Relaxed surfaces of Au (Fm-3m)

Miller indices refer to the conventional cell with roughly a = 4.1 Å. A slab's termination, or an adsorbate's site, needn't be the most stable one. Unless it was free, the lattice is the bulk crystal's, which may come from another functional.

A (111) slab (Au7), relaxed in r2SCAN:
7
Lattice="2.9162 0 0 -1.4581 2.5255 0 0 0 28.5064" pbc="T T F"
Au 0 0 7.072
Au 0 1.684 9.485
Au 1.458 0.842 11.862
Au 0 0 14.253
Au 0 1.684 16.645
Au 1.458 0.842 19.021
Au 0 0 21.434

A (110) slab (Au22), relaxed in r2SCAN:
22
Lattice="2.9162 0 0 0 8.2482 0 0 0 30.2591" pbc="T T F"
Au 0 0.002 7.399
Au 1.458 2.109 8.517
Au 1.458 6.144 8.517
Au 0 4.125 9.821
Au 0 0.002 10.184
Au 1.458 2.134 11.471
Au 1.458 6.114 11.467
Au 0 4.122 12.926
Au 0 0.001 12.967
Au 1.458 2.073 14.405
Au 1.458 6.175 14.394
Au 0 4.136 15.865
Au 0 8.238 15.854
Au 1.458 2.061 17.292
Au 1.458 6.188 17.333
Au 0 4.196 18.792
Au 0 8.177 18.788
Au 1.458 2.06 20.075
Au 1.458 6.185 20.439
Au 0 4.166 21.742
Au 0 8.201 21.743
Au 1.458 2.06 22.86

A (211) slab (Au19), relaxed in r2SCAN:
19
Lattice="2.9162 0 0 0 7.1432 0 0 0 29.373" pbc="T T F"
Au 0 6.873 7.342
Au 1.458 4.543 7.886
Au 0 2.281 8.623
Au 1.458 0.035 9.733
Au 0 4.743 10.448
Au 1.458 2.419 11.305
Au 0 0.016 12.187
Au 1.458 4.766 12.986
Au 0 2.39 13.854
Au 1.458 0 14.686
Au 0 4.753 15.519
Au 1.458 2.377 16.387
Au 0 7.127 17.186
Au 1.458 4.724 18.068
Au 0 2.4 18.925
Au 1.458 7.108 19.639
Au 0 4.862 20.75
Au 1.458 2.6 21.487
Au 0 0.271 22.031

A (331) slab (Au17), relaxed in r2SCAN:
17
Lattice="2.9162 0 0 1.4581 6.3557 0 0 0 29.3582" pbc="T T F"
Au 2.916 0.08 7.292
Au 1.458 2.349 7.998
Au 2.916 4.593 8.858
Au 2.916 0.617 10.04
Au 1.458 3.007 10.86
Au 2.916 5.303 11.839
Au 2.916 1.336 12.788
Au 1.458 3.675 13.738
Au 2.916 6.021 14.679
Au 2.916 2.012 15.62
Au 1.458 4.351 16.57
Au 1.458 0.384 17.519
Au 2.916 2.68 18.498
Au 1.458 5.069 19.319
Au 1.458 1.094 20.501
Au 2.916 3.338 21.36
Au 1.458 5.607 22.067
